Relaxed surfaces of MgNb2B6 (P6/mmm)

Miller indices refer to the conventional cell with roughly a = 3.1 Å, c = 10.2 Å. A slab's termination, or an adsorbate's site, needn't be the most stable one. Unless it was free, the lattice is the bulk crystal's, which may come from another functional.

A (0001) slab (12 B, 2 Mg and 4 Nb atoms), relaxed in RPBE:
18
Lattice="3.0793 0 0 0 5.3336 0 0 0 25.2926" pbc="T T F"
Mg 0 0 7.53
B 1.54 0.906 9.253
B 0 1.789 9.258
B 0 3.545 9.258
B 1.54 4.427 9.253
Nb 0 0 10.959
Nb 1.54 2.667 10.958
B 1.54 0.889 12.641
B 1.54 4.444 12.641
B 0 1.778 12.651
B 0 3.556 12.651
Nb 0 0 14.335
Nb 1.54 2.667 14.334
B 1.54 0.878 16.035
B 0 1.76 16.039
B 0 3.573 16.039
B 1.54 4.456 16.035
Mg 1.54 2.667 17.762

A (0001) slab with H added as an adsorbate (24 B, 1 H, 4 Mg and 8 Nb atoms), relaxed in RPBE with the first 26 atoms held:
37
Lattice="3.0793 5.3336 0 -3.0793 5.3336 0 0 0 25.2926" pbc="T T F"
Mg 0 0 6.28
Mg 0 5.334 6.28
B 0 1.789 8.008
B 0 3.545 8.008
B -1.54 4.427 8.003
B 1.54 4.427 8.003
B -1.54 6.24 8.003
B 1.54 6.24 8.003
B 0 7.122 8.008
B 0 8.878 8.008
Nb 0 0 9.709
Nb -1.54 2.667 9.708
Nb 1.54 2.667 9.708
Nb 0 5.334 9.709
B 0 1.778 11.401
B 0 3.556 11.401
B -1.54 4.444 11.391
B 1.54 4.444 11.391
B -1.54 6.223 11.391
B 1.54 6.223 11.391
B 0 7.111 11.401
B 0 8.889 11.401
Nb 0 0 13.085
Nb -1.54 2.667 13.084
Nb 1.54 2.667 13.084
Nb 0 5.334 13.085
B 0 1.762 14.756
B 0 3.571 14.756
B -1.537 4.454 14.797
B 1.537 4.454 14.797
B -1.542 6.213 14.797
B 1.542 6.213 14.797
B 0 7.097 14.821
B 0 8.904 14.822
Mg -1.441 2.667 16.5
Mg 1.441 2.667 16.5
H 0 2.667 17.8

A (0001) slab with H added as an adsorbate (24 B, 1 H, 4 Mg and 8 Nb atoms), relaxed in RPBE with the first 26 atoms held:
37
Lattice="3.0793 5.3336 0 -3.0793 5.3336 0 0 0 25.2926" pbc="T T F"
Mg 0 0 6.28
Mg 0 5.334 6.28
B 0 1.789 8.008
B 0 3.545 8.008
B -1.54 4.427 8.003
B 1.54 4.427 8.003
B -1.54 6.24 8.003
B 1.54 6.24 8.003
B 0 7.122 8.008
B 0 8.878 8.008
Nb 0 0 9.709
Nb -1.54 2.667 9.708
Nb 1.54 2.667 9.708
Nb 0 5.334 9.709
B 0 1.778 11.401
B 0 3.556 11.401
B -1.54 4.444 11.391
B 1.54 4.444 11.391
B -1.54 6.223 11.391
B 1.54 6.223 11.391
B 0 7.111 11.401
B 0 8.889 11.401
Nb 0 0 13.085
Nb -1.54 2.667 13.084
Nb 1.54 2.667 13.084
Nb 0 5.334 13.085
B 0.001 1.762 14.795
B 0.001 3.571 14.795
B -1.54 4.458 14.794
B 1.54 4.453 14.779
B -1.54 6.214 14.779
B 1.54 6.21 14.794
B -0.001 7.096 14.795
B -0.001 8.905 14.795
Mg -1.54 2.668 16.431
Mg -1.54 7.999 16.506
H 1.54 2.67 18.258

A (0001) slab with CH3 added as an adsorbate (24 B, 1 C, 3 H, 4 Mg and 8 Nb atoms), relaxed in RPBE with the first 26 atoms held:
40
Lattice="3.0793 5.3336 0 -3.0793 5.3336 0 0 0 25.2926" pbc="T T F"
Mg 0 0 6.28
Mg 0 5.334 6.28
B 0 1.789 8.008
B 0 3.545 8.008
B -1.54 4.427 8.003
B 1.54 4.427 8.003
B -1.54 6.24 8.003
B 1.54 6.24 8.003
B 0 7.122 8.008
B 0 8.878 8.008
Nb 0 0 9.709
Nb -1.54 2.667 9.708
Nb 1.54 2.667 9.708
Nb 0 5.334 9.709
B 0 1.778 11.401
B 0 3.556 11.401
B -1.54 4.444 11.391
B 1.54 4.444 11.391
B -1.54 6.223 11.391
B 1.54 6.223 11.391
B 0 7.111 11.401
B 0 8.889 11.401
Nb 0 0 13.085
Nb -1.54 2.667 13.084
Nb 1.54 2.667 13.084
Nb 0 5.334 13.085
B 0 1.762 14.751
B 0 3.572 14.75
B -1.538 4.455 14.794
B 1.538 4.455 14.794
B -1.541 6.212 14.794
B 1.541 6.212 14.794
B 0 7.095 14.837
B 0 8.905 14.836
Mg -1.413 2.668 16.466
Mg 1.413 2.668 16.468
C 0.005 2.649 18.312
H 0.817 2.038 18.762
H -0.884 2.144 18.751
H 0.055 3.63 18.817
